Relaxed structures from a DFT study of these cases:
- a 2-atom Sn cluster on α-cristobalite SiO2(101) with 4.9 single silanols per nm²
- a single Sn adatom on α-cristobalite SiO2(101) with 4.9 single silanols per nm²
- a 3-atom Sn cluster on α-cristobalite SiO2(101) with 4.9 single silanols per nm²
- a 4-atom Sn cluster on α-cristobalite SiO2(101) with 4.9 single silanols per nm²
- a 5-atom Sn cluster on α-cristobalite SiO2(101) with 4.9 single silanols per nm²
- a 6-atom Sn cluster on α-cristobalite SiO2(101) with 4.9 single silanols per nm²

They can include metastable forms and reference structures, such as a clean host or a free molecule. Learned potentials proposed many of the starting structures, and made any amorphous part.

A slab (H16O64Si32Sn, net moment 2 μB), relaxed in r2SCAN+rVV10 with the first 40 atoms held:
113
Lattice="12.8567 0 0 -2.0524 12.6918 0 0 0 26.8" pbc="T T F"
H 7.08 2.814 2
H 3.353 5.987 2
H -0.375 9.16 2
H 8.755 12.333 2
H 1.73 0.184 2.474
H 10.859 3.357 2.474
H 7.132 6.53 2.474
H 3.405 9.703 2.474
O 5.86 1.102 3.332
O 2.133 4.275 3.332
O 11.262 7.448 3.332
O 7.535 10.621 3.332
Si 6.589 2.542 3.355
Si 2.862 5.715 3.355
Si -0.866 8.888 3.355
Si 8.264 12.061 3.355
Si 2.254 0.294 3.843
O 9.267 0.518 3.774
Si 11.383 3.467 3.843
O 5.539 3.691 3.774
Si 7.656 6.64 3.843
O 1.812 6.864 3.774
Si 3.929 9.813 3.843
O 10.941 10.037 3.774
O 0 2.816 3.898
O 9.129 5.989 3.898
O 5.402 9.162 3.898
O 1.675 12.335 3.898
Si 5.232 0.017 4.345
O 2.383 1.84 4.29
Si 1.505 3.19 4.345
O 11.512 5.013 4.29
Si 10.634 6.363 4.345
O 7.785 8.186 4.29
Si 6.907 9.536 4.345
O 4.058 11.359 4.29
O 7.806 2.578 4.414
O 4.078 5.75 4.414
O 0.351 8.923 4.414
O 9.48 12.096 4.414
Si 10.782 11.239 4.849
Si 9.106 1.718 4.85
O 10.405 2.678 4.865
Si 5.378 4.891 4.852
O 6.681 5.848 4.865
Si 1.649 8.064 4.852
O 2.953 9.018 4.865
O -0.775 12.197 4.863
O 5.251 0.664 5.824
O 1.527 3.845 5.819
O 10.63 7.009 5.826
O 6.925 10.162 5.832
O 8.925 1.128 6.344
O 5.2 4.298 6.344
O 1.434 7.483 6.345
O 10.611 10.657 6.344
O 0.04 2.213 7.23
Si 4.595 0.43 7.277
Si 0.847 3.615 7.259
O 9.182 5.41 7.311
Si 9.979 6.825 7.286
O 5.439 8.566 7.301
Si 6.263 9.957 7.287
O 1.778 11.695 7.265
O 3.57 1.634 7.614
O -0.16 4.834 7.59
O 8.99 8.046 7.634
O 5.272 11.196 7.595
Si 9.415 1.355 7.871
Si 5.663 4.531 7.879
Si 1.949 7.685 7.868
Si -1.745 10.908 7.864
O 10.882 0.743 8.128
O 7.135 3.908 8.143
O 3.413 7.044 8.06
O -0.287 10.274 8.124
O 9.541 2.938 8.19
O 5.805 6.102 8.211
O 2.088 9.25 8.235
O -1.613 12.483 8.191
O 5.761 0.47 8.4
Si 12.428 1.141 8.358
O 2.003 3.618 8.39
Si 8.679 4.284 8.353
O 11.161 6.835 8.391
Si 4.943 7.458 8.381
O 7.426 9.987 8.41
Si 1.264 10.631 8.382
Si 3.332 2.769 8.749
Si -0.388 5.952 8.741
O 8.357 0.615 8.842
O 4.602 3.765 8.825
O 0.902 6.921 8.844
Si 8.776 9.181 8.784
O 10.047 10.18 8.834
Si 5.035 12.305 8.754
O -0.205 1.791 9.833
O 8.908 4.865 9.885
O 5.136 8.081 9.865
O 1.482 11.267 9.863
H 0.694 1.737 10.183
O 2.974 2.085 10.181
H 9.833 4.964 10.168
O -0.794 5.237 10.15
O 8.507 8.536 10.24
H 2.382 11.226 10.21
O 4.692 11.585 10.172
H -0.326 4.438 10.41
H 5.193 10.801 10.416
H 3.509 1.345 10.482
H 5.708 7.578 10.469
H 9.235 8.227 10.782
Sn 7.331 5.261 11.711

A slab (H16O64Si32Sn, net moment 2 μB), relaxed in r2SCAN+rVV10 with the first 40 atoms held:
113
Lattice="12.8567 0 0 -2.0524 12.6918 0 0 0 26.8" pbc="T T F"
H 7.08 2.814 2
H 3.353 5.987 2
H -0.375 9.16 2
H 8.755 12.333 2
H 1.73 0.184 2.474
H 10.859 3.357 2.474
H 7.132 6.53 2.474
H 3.405 9.703 2.474
O 5.86 1.102 3.332
O 2.133 4.275 3.332
O 11.262 7.448 3.332
O 7.535 10.621 3.332
Si 6.589 2.542 3.355
Si 2.862 5.715 3.355
Si -0.866 8.888 3.355
Si 8.264 12.061 3.355
Si 2.254 0.294 3.843
O 9.267 0.518 3.774
Si 11.383 3.467 3.843
O 5.539 3.691 3.774
Si 7.656 6.64 3.843
O 1.812 6.864 3.774
Si 3.929 9.813 3.843
O 10.941 10.037 3.774
O 0 2.816 3.898
O 9.129 5.989 3.898
O 5.402 9.162 3.898
O 1.675 12.335 3.898
Si 5.232 0.017 4.345
O 2.383 1.84 4.29
Si 1.505 3.19 4.345
O 11.512 5.013 4.29
Si 10.634 6.363 4.345
O 7.785 8.186 4.29
Si 6.907 9.536 4.345
O 4.058 11.359 4.29
O 7.806 2.578 4.414
O 4.078 5.75 4.414
O 0.351 8.923 4.414
O 9.48 12.096 4.414
Si 9.098 1.716 4.848
O 10.408 2.666 4.868
Si 5.38 4.892 4.85
O 6.681 5.849 4.866
Si 1.652 8.067 4.855
O 2.954 9.022 4.864
Si 10.779 11.239 4.857
O -0.774 12.194 4.864
O 5.276 0.67 5.817
O 1.509 3.789 5.848
O 10.667 6.996 5.829
O 6.939 10.182 5.822
O 8.824 1.128 6.323
O 5.2 4.314 6.35
O 1.477 7.512 6.363
O 10.594 10.677 6.361
O 5.524 8.484 7.228
O 1.782 11.665 7.199
Si 4.622 0.385 7.254
Si 0.883 3.565 7.32
O 9.275 5.293 7.253
Si 10.026 6.728 7.283
Si 6.288 9.911 7.267
O 0.102 2.154 7.372
O 3.59 1.58 7.61
O 8.988 7.916 7.631
O 5.251 11.095 7.624
O -0.096 4.794 7.676
Si 9.387 1.286 7.83
O 10.849 0.616 7.897
Si 5.728 4.517 7.869
Si 1.978 7.717 7.893
Si 11.08 10.865 7.897
O 7.193 3.892 8.085
O 3.449 7.096 8.115
O -0.292 10.265 8.104
O 9.557 2.842 8.227
O 5.829 6.075 8.263
O 2.094 9.281 8.292
O -1.674 12.419 8.325
O 5.773 0.408 8.387
Si 12.319 1.062 8.396
O 2.088 3.581 8.413
Si 8.747 4.23 8.365
O 11.189 6.764 8.406
Si 4.998 7.455 8.371
O 7.456 9.932 8.386
Si 1.248 10.653 8.355
Si 3.423 2.737 8.717
O 8.37 0.519 8.83
O 4.687 3.721 8.826
Si -0.333 5.94 8.802
Si 8.768 9.063 8.757
O 10.054 10.039 8.836
Si 5.035 12.23 8.76
O 0.937 6.942 8.852
O 8.952 4.87 9.845
O 5.217 8.137 9.834
O 1.449 11.409 9.793
O 12.155 1.65 9.885
H 3.274 1.014 10.18
O 3.219 1.983 10.181
H 9.825 4.755 10.242
H 6.114 8.076 10.191
O 8.399 8.382 10.19
H 2.325 11.314 10.192
O 4.667 11.54 10.187
O -0.66 5.298 10.254
H 5.091 10.704 10.404
H 0.037 1.857 10.483
H 8.883 7.594 10.453
H 0.017 4.748 10.68
Sn 2.028 2.895 12.046

A slab (H16O64Si32Sn, net moment 2 μB), relaxed in r2SCAN+rVV10 with the first 40 atoms held:
113
Lattice="12.8567 0 0 -2.0524 12.6918 0 0 0 26.8" pbc="T T F"
H 7.08 2.814 2
H 3.353 5.987 2
H -0.375 9.16 2
H 8.755 12.333 2
H 1.73 0.184 2.474
H 10.859 3.357 2.474
H 7.132 6.53 2.474
H 3.405 9.703 2.474
O 5.86 1.102 3.332
O 2.133 4.275 3.332
O 11.262 7.448 3.332
O 7.535 10.621 3.332
Si 6.589 2.542 3.355
Si 2.862 5.715 3.355
Si -0.866 8.888 3.355
Si 8.264 12.061 3.355
Si 2.254 0.294 3.843
O 9.267 0.518 3.774
Si 11.383 3.467 3.843
O 5.539 3.691 3.774
Si 7.656 6.64 3.843
O 1.812 6.864 3.774
Si 3.929 9.813 3.843
O 10.941 10.037 3.774
O 0 2.816 3.898
O 9.129 5.989 3.898
O 5.402 9.162 3.898
O 1.675 12.335 3.898
Si 5.232 0.017 4.345
O 2.383 1.84 4.29
Si 1.505 3.19 4.345
O 11.512 5.013 4.29
Si 10.634 6.363 4.345
O 7.785 8.186 4.29
Si 6.907 9.536 4.345
O 4.058 11.359 4.29
O 7.806 2.578 4.414
O 4.078 5.75 4.414
O 0.351 8.923 4.414
O 9.48 12.096 4.414
Si 5.373 4.89 4.849
Si 9.104 1.719 4.854
O 10.408 2.675 4.866
O 6.68 5.842 4.867
Si 1.653 8.065 4.852
O 2.954 9.022 4.865
Si 10.78 11.239 4.856
O -0.773 12.194 4.864
O 5.265 0.659 5.823
O 1.533 3.839 5.822
O 10.643 6.986 5.836
O 6.937 10.169 5.829
O 5.127 4.301 6.331
O 8.909 1.153 6.355
O 1.477 7.489 6.353
O 10.597 10.683 6.362
O 0.105 2.137 7.211
O 5.534 8.467 7.25
O 1.785 11.656 7.225
Si 4.607 0.389 7.266
Si 0.884 3.555 7.264
O 9.204 5.333 7.281
Si 9.999 6.744 7.296
Si 6.29 9.9 7.28
O 3.574 1.578 7.615
O -0.154 4.739 7.634
O 5.254 11.091 7.624
O 9.008 7.961 7.66
Si 5.659 4.468 7.849
Si 9.396 1.338 7.889
Si 1.983 7.691 7.88
Si 11.091 10.879 7.895
O 7.126 3.81 7.977
O 10.878 0.738 8.099
O 3.452 7.073 8.113
O -0.292 10.264 8.112
O 5.815 6.025 8.246
O 9.501 2.896 8.314
O 2.086 9.251 8.275
O -1.65 12.441 8.301
O 5.77 0.408 8.39
Si 12.417 1.124 8.362
O 2.043 3.577 8.388
Si 8.632 4.259 8.353
O 11.195 6.751 8.39
Si 5.006 7.417 8.375
O 7.449 9.935 8.406
Si 1.254 10.63 8.37
Si -0.334 5.91 8.73
O 8.365 0.527 8.835
Si 3.355 2.706 8.758
O 4.636 3.691 8.834
O 0.934 6.894 8.824
Si 8.778 9.098 8.799
O 10.051 10.095 8.85
Si 5.032 12.231 8.756
O -0.259 1.872 9.804
O 8.753 5.011 9.78
O 5.23 8.071 9.847
O 1.467 11.328 9.828
H 0.619 1.805 10.204
O 3 2 10.179
H -0.556 4.226 10.222
O -0.553 5.195 10.204
H 6.123 8.001 10.211
O 8.434 8.445 10.24
H 2.353 11.246 10.204
O 4.676 11.544 10.187
H 3.369 1.126 10.35
H 5.133 10.73 10.423
H 8.783 4.542 10.617
H 9.081 7.849 10.656
Sn 11.222 6.261 12.106

A slab (H16O64Si32Sn, net moment 2 μB), relaxed in PBEsol with the first 40 atoms held:
113
Lattice="12.8567 0 0 -2.0524 12.6918 0 0 0 26.8" pbc="T T F"
H 7.08 2.814 2
H 3.353 5.987 2
H -0.375 9.16 2
H 8.755 12.333 2
H 1.73 0.184 2.474
H 10.859 3.357 2.474
H 7.132 6.53 2.474
H 3.405 9.703 2.474
O 5.86 1.102 3.332
O 2.133 4.275 3.332
O 11.262 7.448 3.332
O 7.535 10.621 3.332
Si 6.589 2.542 3.355
Si 2.862 5.715 3.355
Si -0.866 8.888 3.355
Si 8.264 12.061 3.355
Si 2.254 0.294 3.843
O 9.267 0.518 3.774
Si 11.383 3.467 3.843
O 5.539 3.691 3.774
Si 7.656 6.64 3.843
O 1.812 6.864 3.774
Si 3.929 9.813 3.843
O 10.941 10.037 3.774
O 0 2.816 3.898
O 9.129 5.989 3.898
O 5.402 9.162 3.898
O 1.675 12.335 3.898
Si 5.232 0.017 4.345
O 2.383 1.84 4.29
Si 1.505 3.19 4.345
O 11.512 5.013 4.29
Si 10.634 6.363 4.345
O 7.785 8.186 4.29
Si 6.907 9.536 4.345
O 4.058 11.359 4.29
O 7.806 2.578 4.414
O 4.078 5.75 4.414
O 0.351 8.923 4.414
O 9.48 12.096 4.414
Si 9.1 1.715 4.863
O 10.414 2.666 4.883
Si 5.383 4.892 4.866
O 6.687 5.851 4.881
Si 1.655 8.067 4.87
O 2.962 9.023 4.879
Si 10.781 11.238 4.872
O -0.768 12.194 4.88
O 5.281 0.668 5.824
O 10.668 6.993 5.838
O 6.941 10.182 5.828
O 1.503 3.773 5.865
O 8.815 1.143 6.351
O 5.207 4.333 6.383
O 1.482 7.537 6.398
O 10.596 10.687 6.391
O 5.513 8.475 7.237
O 1.759 11.66 7.203
Si 4.607 0.384 7.258
Si 0.87 3.552 7.342
O 9.268 5.277 7.267
Si 10.018 6.719 7.293
Si 6.278 9.908 7.274
O 0.069 2.146 7.403
O 3.569 1.587 7.591
O 8.966 7.909 7.629
O 5.227 11.094 7.615
O -0.102 4.798 7.692
Si 9.354 1.29 7.878
Si 5.708 4.533 7.922
Si 1.958 7.744 7.945
Si 11.054 10.873 7.946
O 10.816 0.611 7.962
O 7.178 3.919 8.178
O 3.432 7.131 8.205
O -0.311 10.287 8.188
O 9.528 2.843 8.306
O 5.799 6.09 8.348
O 5.75 0.417 8.407
Si 8.742 4.253 8.428
O 11.176 6.775 8.429
Si 4.99 7.491 8.431
O 2.072 9.308 8.373
O 7.443 9.946 8.404
Si 1.233 10.692 8.41
O -1.706 12.425 8.4
Si 12.287 1.076 8.462
O 2.067 3.568 8.455
Si 3.408 2.712 8.741
Si -0.349 5.937 8.832
Si 8.742 9.043 8.774
Si 5 12.209 8.777
O 8.334 0.506 8.877
O 4.666 3.712 8.868
O 0.916 6.95 8.899
O 10.032 10.021 8.879
O 1.478 11.503 9.825
O 8.995 4.937 9.891
O 5.257 8.222 9.873
O 12.127 1.681 9.95
H 3.256 0.923 10.141
O 3.211 1.908 10.187
H 9.912 4.862 10.229
H 6.192 8.185 10.174
O 8.332 8.329 10.191
H 2.397 11.427 10.167
O 4.596 11.477 10.184
O -0.708 5.284 10.281
H 4.927 10.567 10.312
H 8.729 7.458 10.374
H 0.033 1.885 10.545
H -0.053 4.668 10.683
Sn 1.996 2.813 12.031

A slab (H16O64Si32Sn, net moment 2 μB), relaxed in rev-vdW-DF2 with the first 40 atoms held:
113
Lattice="12.8567 0 0 -2.0524 12.6918 0 0 0 26.8" pbc="T T F"
H 7.08 2.814 2
H 3.353 5.987 2
H -0.375 9.16 2
H 8.755 12.333 2
H 1.73 0.184 2.474
H 10.859 3.357 2.474
H 7.132 6.53 2.474
H 3.405 9.703 2.474
O 5.86 1.102 3.332
O 2.133 4.275 3.332
O 11.262 7.448 3.332
O 7.535 10.621 3.332
Si 6.589 2.542 3.355
Si 2.862 5.715 3.355
Si -0.866 8.888 3.355
Si 8.264 12.061 3.355
Si 2.254 0.294 3.843
O 9.267 0.518 3.774
Si 11.383 3.467 3.843
O 5.539 3.691 3.774
Si 7.656 6.64 3.843
O 1.812 6.864 3.774
Si 3.929 9.813 3.843
O 10.941 10.037 3.774
O 0 2.816 3.898
O 9.129 5.989 3.898
O 5.402 9.162 3.898
O 1.675 12.335 3.898
Si 5.232 0.017 4.345
O 2.383 1.84 4.29
Si 1.505 3.19 4.345
O 11.512 5.013 4.29
Si 10.634 6.363 4.345
O 7.785 8.186 4.29
Si 6.907 9.536 4.345
O 4.058 11.359 4.29
O 7.806 2.578 4.414
O 4.078 5.75 4.414
O 0.351 8.923 4.414
O 9.48 12.096 4.414
Si 9.098 1.713 4.867
O 10.416 2.666 4.893
Si 5.381 4.889 4.87
O 6.689 5.85 4.891
Si 1.653 8.064 4.875
O 2.963 9.022 4.889
Si 10.78 11.235 4.876
O -0.766 12.195 4.89
O 5.279 0.676 5.827
O 10.668 7.002 5.839
O 6.94 10.188 5.832
O 1.508 3.792 5.861
O 8.811 1.118 6.349
O 5.192 4.307 6.379
O 1.467 7.505 6.392
O 10.586 10.662 6.387
O 5.529 8.466 7.248
O 1.786 11.649 7.219
Si 4.617 0.387 7.27
Si 0.876 3.561 7.341
O 9.281 5.274 7.273
Si 10.02 6.725 7.299
Si 6.283 9.91 7.284
O 0.102 2.136 7.395
O 3.563 1.579 7.617
O 8.959 7.909 7.643
O 5.222 11.089 7.636
O -0.123 4.789 7.698
O 10.854 0.571 7.916
Si 9.391 1.263 7.864
Si 5.732 4.499 7.907
Si 1.983 7.701 7.93
Si 11.085 10.843 7.932
O 7.201 3.851 8.118
O 3.457 7.056 8.146
O -0.283 10.223 8.134
O 9.585 2.823 8.275
O 5.859 6.062 8.32
O 2.126 9.27 8.345
O 5.768 0.432 8.416
Si 12.322 1.041 8.435
Si 8.758 4.213 8.406
O 11.181 6.786 8.438
Si 5.008 7.443 8.413
O 7.45 9.953 8.417
Si 1.258 10.641 8.397
O -1.646 12.402 8.374
O 2.079 3.595 8.453
Si 3.41 2.724 8.754
Si -0.347 5.935 8.842
Si 8.752 9.051 8.791
Si 5.018 12.221 8.794
O 8.373 0.497 8.882
O 4.688 3.704 8.878
O 0.94 6.928 8.906
O 10.057 10.017 8.888
O 1.448 11.417 9.84
O 12.136 1.633 9.932
O 8.958 4.871 9.893
O 5.218 8.145 9.881
H 3.232 0.97 10.201
O 3.195 1.951 10.218
H 6.128 8.092 10.235
O 8.357 8.354 10.224
H 2.342 11.337 10.231
O 4.621 11.513 10.219
H 9.848 4.771 10.282
O -0.7 5.288 10.3
H 5.007 10.639 10.407
H 0.024 1.829 10.546
H 8.81 7.526 10.462
H -0.022 4.724 10.734
Sn 1.996 2.863 12.123

A slab (H16O64Si32Sn2), relaxed in r2SCAN+rVV10 with the first 40 atoms held:
114
Lattice="12.8567 0 0 -2.0524 12.6918 0 0 0 26.8" pbc="T T F"
H 7.08 2.814 2
H 3.353 5.987 2
H -0.375 9.16 2
H 8.755 12.333 2
H 1.73 0.184 2.474
H 10.859 3.357 2.474
H 7.132 6.53 2.474
H 3.405 9.703 2.474
O 5.86 1.102 3.332
O 2.133 4.275 3.332
O 11.262 7.448 3.332
O 7.535 10.621 3.332
Si 6.589 2.542 3.355
Si 2.862 5.715 3.355
Si -0.866 8.888 3.355
Si 8.264 12.061 3.355
Si 2.254 0.294 3.843
O 9.267 0.518 3.774
Si 11.383 3.467 3.843
O 5.539 3.691 3.774
Si 7.656 6.64 3.843
O 1.812 6.864 3.774
Si 3.929 9.813 3.843
O 10.941 10.037 3.774
O 0 2.816 3.898
O 9.129 5.989 3.898
O 5.402 9.162 3.898
O 1.675 12.335 3.898
Si 5.232 0.017 4.345
O 2.383 1.84 4.29
Si 1.505 3.19 4.345
O 11.512 5.013 4.29
Si 10.634 6.363 4.345
O 7.785 8.186 4.29
Si 6.907 9.536 4.345
O 4.058 11.359 4.29
O 7.806 2.578 4.414
O 4.078 5.75 4.414
O 0.351 8.923 4.414
O 9.48 12.096 4.414
Si 9.102 1.722 4.848
O 10.41 2.671 4.865
Si 5.378 4.893 4.85
O 6.68 5.85 4.864
Si 1.646 8.063 4.853
O 2.953 9.014 4.865
Si 10.779 11.238 4.857
O -0.774 12.19 4.867
O 5.248 0.638 5.835
O 1.556 3.82 5.828
O 10.708 7.014 5.815
O 6.919 10.158 5.835
O 8.868 1.173 6.345
O 5.197 4.32 6.347
O 1.414 7.484 6.342
O 10.58 10.679 6.369
O 9.263 5.319 7.188
Si 4.611 0.382 7.296
O 0.135 2.153 7.261
Si 0.929 3.563 7.289
Si 10.055 6.727 7.25
O 5.445 8.532 7.281
Si 6.268 9.924 7.291
O 1.78 11.651 7.273
O -0.103 4.762 7.619
O 9.036 7.942 7.579
O 3.591 1.584 7.652
O 5.312 11.158 7.663
Si 9.411 1.363 7.857
Si 5.697 4.53 7.872
Si 1.933 7.658 7.866
Si 11.087 10.887 7.894
O 10.877 0.7 7.97
O 3.398 7.001 8.016
O 7.183 3.931 8.079
O -0.314 10.245 8.117
O 9.565 2.924 8.269
Si 8.725 4.299 8.337
O 5.804 6.096 8.265
O 2.064 9.217 8.265
O -1.669 12.438 8.316
O 5.777 0.394 8.413
Si 12.389 1.125 8.353
O 2.086 3.572 8.412
O 11.191 6.739 8.395
Si 4.915 7.442 8.355
O 7.462 9.876 8.387
Si 1.241 10.601 8.392
Si 8.796 9.054 8.712
O 8.386 0.613 8.847
Si 3.42 2.725 8.799
O 4.673 3.747 8.834
Si -0.347 5.873 8.77
Si 5.074 12.289 8.807
O 0.913 6.881 8.854
O 10.02 10.112 8.877
O 12.52 1.879 9.788
O 8.918 5.055 9.778
O 5.087 8.159 9.798
O 1.397 11.256 9.869
H 8.612 7.277 10.113
O 8.634 8.247 10.144
H 9.8 4.983 10.171
O -0.706 5.15 10.181
H 2.284 11.301 10.247
O 3.309 2.08 10.273
H -0.327 4.275 10.333
O 4.783 11.636 10.257
H 2.897 1.217 10.365
H 12.258 1.308 10.536
H 4.985 7.662 10.612
H 5.509 11.166 10.695
Sn 9.383 11.467 11.349
Sn 7.926 9.267 12.165

A slab (H16O64Si32Sn2), relaxed in r2SCAN+rVV10 with the first 40 atoms held:
114
Lattice="12.8567 0 0 -2.0524 12.6918 0 0 0 26.8" pbc="T T F"
H 7.08 2.814 2
H 3.353 5.987 2
H -0.375 9.16 2
H 8.755 12.333 2
H 1.73 0.184 2.474
H 10.859 3.357 2.474
H 7.132 6.53 2.474
H 3.405 9.703 2.474
O 5.86 1.102 3.332
O 2.133 4.275 3.332
O 11.262 7.448 3.332
O 7.535 10.621 3.332
Si 6.589 2.542 3.355
Si 2.862 5.715 3.355
Si -0.866 8.888 3.355
Si 8.264 12.061 3.355
Si 2.254 0.294 3.843
O 9.267 0.518 3.774
Si 11.383 3.467 3.843
O 5.539 3.691 3.774
Si 7.656 6.64 3.843
O 1.812 6.864 3.774
Si 3.929 9.813 3.843
O 10.941 10.037 3.774
O 0 2.816 3.898
O 9.129 5.989 3.898
O 5.402 9.162 3.898
O 1.675 12.335 3.898
Si 5.232 0.017 4.345
O 2.383 1.84 4.29
Si 1.505 3.19 4.345
O 11.512 5.013 4.29
Si 10.634 6.363 4.345
O 7.785 8.186 4.29
Si 6.907 9.536 4.345
O 4.058 11.359 4.29
O 7.806 2.578 4.414
O 4.078 5.75 4.414
O 0.351 8.923 4.414
O 9.48 12.096 4.414
Si 9.11 1.722 4.843
Si 10.773 11.236 4.848
O 10.407 2.68 4.863
Si 5.378 4.892 4.854
O 6.678 5.85 4.864
Si 1.65 8.065 4.853
O 2.955 9.019 4.864
O -0.775 12.186 4.865
O 1.519 3.829 5.827
O 10.652 7.017 5.819
O 6.934 10.169 5.827
O 5.267 0.618 5.851
O 8.947 1.133 6.334
O 1.466 7.487 6.349
O 10.511 10.646 6.326
O 5.197 4.319 6.355
O 9.174 5.372 7.22
Si 4.588 0.382 7.299
O 0.116 2.155 7.272
Si 0.878 3.584 7.286
Si 9.978 6.775 7.259
O 5.478 8.542 7.284
Si 6.272 9.954 7.273
O 1.702 11.692 7.254
O 3.625 1.63 7.636
O -0.147 4.782 7.638
O 8.964 7.985 7.604
O 5.274 11.182 7.588
Si 9.455 1.387 7.849
Si 11.059 10.827 7.837
Si 5.686 4.524 7.888
Si 1.929 7.707 7.886
O -0.342 10.151 7.949
O 10.904 0.741 8.123
O 7.158 3.914 8.124
O 3.404 7.088 8.128
O 9.572 2.956 8.189
O 5.798 6.1 8.248
O -1.634 12.389 8.207
O 2.056 9.271 8.26
Si 1.157 10.615 8.346
Si 12.462 1.081 8.382
O 2.055 3.614 8.394
Si 8.705 4.307 8.355
O 11.135 6.769 8.386
Si 4.945 7.458 8.363
O 7.428 9.984 8.405
O 5.73 0.342 8.464
Si 5.086 12.308 8.733
O 8.369 0.652 8.796
Si 3.371 2.754 8.777
Si -0.392 5.929 8.76
O 0.879 6.922 8.828
Si 8.743 9.103 8.755
O 10.027 10.078 8.839
O 4.643 3.755 8.85
O 8.933 4.956 9.828
O 1.219 11.32 9.795
O -0.178 1.689 9.869
O 5.133 8.114 9.865
H 0.724 1.665 10.215
O 3.01 2.065 10.202
H 9.828 4.893 10.186
O -0.758 5.274 10.202
H 6.043 8.189 10.193
O 8.344 8.409 10.172
O 5.054 11.582 10.214
H 3.508 1.294 10.495
H 8.812 7.617 10.452
H 1.669 10.839 10.527
H 5.931 11.337 10.534
H -0.152 4.64 10.595
Sn 3.488 8.383 11.761
Sn 3.69 11.124 12.238

A slab (H16O64Si32Sn2), relaxed in r2SCAN+rVV10 with the first 40 atoms held:
114
Lattice="12.8567 0 0 -2.0524 12.6918 0 0 0 26.8" pbc="T T F"
H 7.08 2.814 2
H 3.353 5.987 2
H -0.375 9.16 2
H 8.755 12.333 2
H 1.73 0.184 2.474
H 10.859 3.357 2.474
H 7.132 6.53 2.474
H 3.405 9.703 2.474
O 5.86 1.102 3.332
O 2.133 4.275 3.332
O 11.262 7.448 3.332
O 7.535 10.621 3.332
Si 6.589 2.542 3.355
Si 2.862 5.715 3.355
Si -0.866 8.888 3.355
Si 8.264 12.061 3.355
Si 2.254 0.294 3.843
O 9.267 0.518 3.774
Si 11.383 3.467 3.843
O 5.539 3.691 3.774
Si 7.656 6.64 3.843
O 1.812 6.864 3.774
Si 3.929 9.813 3.843
O 10.941 10.037 3.774
O 0 2.816 3.898
O 9.129 5.989 3.898
O 5.402 9.162 3.898
O 1.675 12.335 3.898
Si 5.232 0.017 4.345
O 2.383 1.84 4.29
Si 1.505 3.19 4.345
O 11.512 5.013 4.29
Si 10.634 6.363 4.345
O 7.785 8.186 4.29
Si 6.907 9.536 4.345
O 4.058 11.359 4.29
O 7.806 2.578 4.414
O 4.078 5.75 4.414
O 0.351 8.923 4.414
O 9.48 12.096 4.414
Si 5.371 4.89 4.849
Si 1.655 8.068 4.844
Si 9.105 1.719 4.854
O 10.41 2.674 4.865
O 6.679 5.841 4.866
O 2.953 9.027 4.864
Si 10.78 11.238 4.854
O -0.776 12.196 4.864
O 5.249 0.673 5.819
O 1.541 3.819 5.829
O 6.92 10.177 5.827
O 10.665 6.964 5.851
O 5.108 4.3 6.326
O 1.492 7.48 6.336
O 8.921 1.143 6.352
O 10.598 10.664 6.355
O 1.715 11.723 7.224
Si 4.572 0.434 7.258
O 0.058 2.206 7.281
Si 0.865 3.61 7.269
O 9.152 5.353 7.263
Si 9.988 6.734 7.302
O 5.511 8.506 7.272
Si 6.275 9.933 7.284
O 3.559 1.646 7.603
O -0.121 4.85 7.571
O 9.024 7.983 7.637
O 5.251 11.134 7.633
Si 5.652 4.486 7.838
Si 9.381 1.366 7.89
Si 1.994 7.736 7.853
Si 11.086 10.879 7.886
O 7.106 3.808 7.955
O 10.855 0.749 8.14
O 3.443 7.091 8.13
O -0.3 10.264 8.128
O 5.817 6.048 8.205
O 2.115 9.306 8.188
O -1.657 12.455 8.241
O 9.505 2.93 8.264
O 5.729 0.429 8.387
Si 12.398 1.121 8.369
O 2.009 3.631 8.416
Si 8.605 4.274 8.352
Si 5.002 7.431 8.382
O 7.45 9.963 8.396
Si 1.246 10.656 8.357
O 11.133 6.697 8.464
Si -0.319 5.963 8.727
O 8.331 0.581 8.832
Si 3.335 2.762 8.757
O 4.614 3.743 8.839
O 0.905 7.005 8.799
Si 8.772 9.111 8.776
Si 5.007 12.279 8.757
O 10.041 10.114 8.851
O 8.668 4.978 9.802
O 1.477 11.304 9.83
O -0.257 1.773 9.869
O 5.226 8.042 9.868
H 0.649 1.781 10.216
O 2.948 2.061 10.174
O -0.377 5.204 10.189
H 6.128 8.009 10.215
O 8.41 8.428 10.204
H 2.373 11.241 10.187
O 4.638 11.617 10.196
H 0.432 4.73 10.417
H 3.435 1.282 10.457
H 9.117 4.501 10.535
H 8.929 7.679 10.517
H 5.231 10.963 10.574
Sn 10.906 2.145 11.817
Sn 11.154 4.88 12.257
